Relaxed structures from a DFT study of PH3 adsorbed on bare hexagonal La2O3(0001)

They can include metastable forms and reference structures, such as a clean host or a free molecule. Learned potentials proposed many of the starting structures, and made any amorphous part.

A slab (H3La36O54P), relaxed in r2SCAN+rVV10 with the first 45 atoms held:
94
Lattice="11.7859 0 0 -5.893 10.2069 0 0 0 27" pbc="T T F"
O 1.963 1.134 5
O 5.891 1.134 5
O 9.82 1.134 5
O -0.001 4.536 5
O 3.927 4.536 5
O 7.856 4.536 5
O -1.966 7.938 5
O 1.963 7.938 5
O 5.891 7.938 5
La -0.001 2.267 5.603
La 3.928 2.267 5.603
La 7.856 2.267 5.603
La -1.965 5.67 5.603
La 1.963 5.67 5.603
La 5.892 5.67 5.603
La -3.93 9.072 5.603
La -0.001 9.072 5.603
La 3.928 9.072 5.603
O 3.926 0 7.106
O 7.855 0 7.106
O 11.784 0 7.106
O 1.962 3.402 7.106
O 5.891 3.402 7.106
O 9.819 3.402 7.106
O -0.002 6.805 7.106
O 3.926 6.805 7.106
O 7.855 6.805 7.106
La 1.96 1.131 8.585
La 5.888 1.131 8.585
La 9.817 1.131 8.585
La -0.005 4.533 8.585
La 3.924 4.533 8.585
La 7.853 4.533 8.585
La -1.969 7.936 8.585
La 1.96 7.936 8.585
La 5.888 7.936 8.585
O -0.004 2.265 9.241
O 3.924 2.265 9.241
O 7.853 2.265 9.241
O -1.968 5.668 9.241
O 1.96 5.668 9.241
O 5.889 5.668 9.241
O -3.933 9.07 9.241
O -0.004 9.07 9.241
O 3.924 9.07 9.241
O 1.961 1.13 11.032
O 5.887 1.132 11.028
O 9.817 1.132 11.027
O -0.006 4.533 11.027
O 3.925 4.532 11.029
O 7.854 4.533 11.015
O -1.969 7.936 11.028
O 1.96 7.936 11.025
O 5.889 7.937 11.03
La -0.003 2.265 11.686
La 3.924 2.264 11.688
La 7.853 2.27 11.68
La -1.974 5.665 11.68
La 1.959 5.667 11.678
La 5.894 5.665 11.68
La -3.932 9.07 11.688
La -0.005 9.071 11.681
La 3.924 9.071 11.68
O 1.953 3.415 13.162
O 5.907 3.409 13.151
O 9.806 3.405 13.154
O 0.002 6.8 13.17
O 3.917 6.802 13.172
O 7.852 6.784 13.151
O -1.954 10.195 13.161
O 1.961 10.202 13.168
O 5.874 10.204 13.165
La 1.963 1.126 14.693
La 5.896 1.126 14.658
La 9.811 1.127 14.656
La -0.004 4.543 14.652
La 3.922 4.542 14.655
La 7.852 4.534 14.665
La -1.961 7.933 14.659
La 1.961 7.933 14.673
La 5.881 7.934 14.659
O 3.942 2.276 15.242
O -3.933 9.053 15.242
O -0.025 2.28 15.268
O 7.853 2.264 15.271
O -1.968 5.669 15.269
O 1.959 5.664 15.292
O 5.886 5.669 15.27
O -0.002 9.068 15.278
O 3.923 9.07 15.281
P 1.554 1.796 17.847
H 1.513 3.211 17.877
H 0.266 1.624 18.404
H 2.244 1.673 19.082

A slab (H3La36O54P), relaxed in r2SCAN+rVV10 with the first 45 atoms held:
94
Lattice="11.7859 0 0 -5.893 10.2069 0 0 0 27" pbc="T T F"
O 1.963 1.134 5
O 5.891 1.134 5
O 9.82 1.134 5
O -0.001 4.536 5
O 3.927 4.536 5
O 7.856 4.536 5
O -1.966 7.938 5
O 1.963 7.938 5
O 5.891 7.938 5
La -0.001 2.267 5.603
La 3.928 2.267 5.603
La 7.856 2.267 5.603
La -1.965 5.67 5.603
La 1.963 5.67 5.603
La 5.892 5.67 5.603
La -3.93 9.072 5.603
La -0.001 9.072 5.603
La 3.928 9.072 5.603
O 3.926 0 7.106
O 7.855 0 7.106
O 11.784 0 7.106
O 1.962 3.402 7.106
O 5.891 3.402 7.106
O 9.819 3.402 7.106
O -0.002 6.805 7.106
O 3.926 6.805 7.106
O 7.855 6.805 7.106
La 1.96 1.131 8.585
La 5.888 1.131 8.585
La 9.817 1.131 8.585
La -0.005 4.533 8.585
La 3.924 4.533 8.585
La 7.853 4.533 8.585
La -1.969 7.936 8.585
La 1.96 7.936 8.585
La 5.888 7.936 8.585
O -0.004 2.265 9.241
O 3.924 2.265 9.241
O 7.853 2.265 9.241
O -1.968 5.668 9.241
O 1.96 5.668 9.241
O 5.889 5.668 9.241
O -3.933 9.07 9.241
O -0.004 9.07 9.241
O 3.924 9.07 9.241
O 1.959 1.132 11.028
O 5.889 1.132 11.027
O 9.818 1.13 11.032
O -0.004 4.532 11.029
O 3.925 4.533 11.015
O 7.852 4.533 11.026
O -1.969 7.936 11.025
O 1.96 7.937 11.03
O 5.888 7.936 11.028
La -0.004 2.264 11.688
La 3.924 2.27 11.68
La 7.854 2.265 11.686
La -1.969 5.667 11.679
La 1.966 5.665 11.68
La 5.884 5.665 11.68
La -3.933 9.071 11.681
La -0.005 9.071 11.68
La 3.925 9.07 11.688
O 1.978 3.409 13.151
O 5.878 3.405 13.153
O 9.811 3.414 13.163
O -3.927 6.801 13.17
O -0.012 6.802 13.172
O 3.924 6.784 13.151
O -5.883 10.195 13.161
O -1.968 10.202 13.168
O 1.945 10.204 13.164
La 1.967 1.126 14.659
La 5.882 1.127 14.656
La 9.821 1.126 14.693
La -0.006 4.542 14.655
La 3.923 4.534 14.665
La 7.853 4.542 14.653
La -1.968 7.933 14.673
La 1.953 7.934 14.658
La 5.896 7.933 14.659
O 0.013 2.277 15.243
O 3.924 9.053 15.242
O 3.925 2.264 15.271
O 7.832 2.28 15.268
O -1.97 5.664 15.291
O 1.958 5.669 15.27
O 5.889 5.669 15.269
O -3.93 9.068 15.279
O -0.005 9.07 15.282
P 9.425 1.793 17.848
H 9.377 3.208 17.881
H 8.143 1.614 18.419
H 10.13 1.671 19.074

A slab (H3La36O54P), relaxed in r2SCAN+rVV10 with the first 45 atoms held:
94
Lattice="11.7859 0 0 -5.893 10.2069 0 0 0 27" pbc="T T F"
O 1.963 1.134 5
O 5.891 1.134 5
O 9.82 1.134 5
O -0.001 4.536 5
O 3.927 4.536 5
O 7.856 4.536 5
O -1.966 7.938 5
O 1.963 7.938 5
O 5.891 7.938 5
La -0.001 2.267 5.603
La 3.928 2.267 5.603
La 7.856 2.267 5.603
La -1.965 5.67 5.603
La 1.963 5.67 5.603
La 5.892 5.67 5.603
La -3.93 9.072 5.603
La -0.001 9.072 5.603
La 3.928 9.072 5.603
O 3.926 0 7.106
O 7.855 0 7.106
O 11.784 0 7.106
O 1.962 3.402 7.106
O 5.891 3.402 7.106
O 9.819 3.402 7.106
O -0.002 6.805 7.106
O 3.926 6.805 7.106
O 7.855 6.805 7.106
La 1.96 1.131 8.585
La 5.888 1.131 8.585
La 9.817 1.131 8.585
La -0.005 4.533 8.585
La 3.924 4.533 8.585
La 7.853 4.533 8.585
La -1.969 7.936 8.585
La 1.96 7.936 8.585
La 5.888 7.936 8.585
O -0.004 2.265 9.241
O 3.924 2.265 9.241
O 7.853 2.265 9.241
O -1.968 5.668 9.241
O 1.96 5.668 9.241
O 5.889 5.668 9.241
O -3.933 9.07 9.241
O -0.004 9.07 9.241
O 3.924 9.07 9.241
O 1.959 1.131 11.027
O 5.887 1.131 11.024
O 9.818 1.13 11.027
O -0.005 4.534 11.031
O 3.923 4.533 11.029
O 7.854 4.534 11.028
O -1.969 7.934 11.027
O 1.96 7.935 11.029
O 5.888 7.936 11.015
La -0.005 2.266 11.686
La 3.923 2.264 11.681
La 7.853 2.265 11.679
La -1.968 5.668 11.687
La 1.959 5.668 11.687
La 5.888 5.673 11.68
La -3.937 9.068 11.68
La -0.006 9.069 11.681
La 3.928 9.067 11.68
O 7.85 0.004 13.17
O 1.968 3.388 13.164
O 5.892 3.391 13.171
O 9.806 3.387 13.163
O -0.006 6.818 13.162
O 3.939 6.809 13.152
O 7.837 6.811 13.151
O -1.969 10.205 13.166
O 5.888 10.191 13.153
La 1.965 1.127 14.656
La 5.89 1.133 14.673
La 9.808 1.126 14.652
La -0.002 4.538 14.693
La 3.929 4.528 14.659
La 7.846 4.527 14.654
La -1.969 7.944 14.658
La 1.957 7.942 14.659
La 5.888 7.934 14.664
O -1.989 5.677 15.244
O 1.973 5.675 15.243
O -0.007 2.239 15.266
O 3.924 2.264 15.28
O 7.855 2.265 15.292
O 5.888 5.664 15.269
O -3.933 9.07 15.271
O -0.005 9.073 15.277
O 3.922 9.069 15.268
H -1.67 3.143 17.81
P -0.453 3.868 17.839
H 0.292 2.833 18.452
H -0.75 4.545 19.051
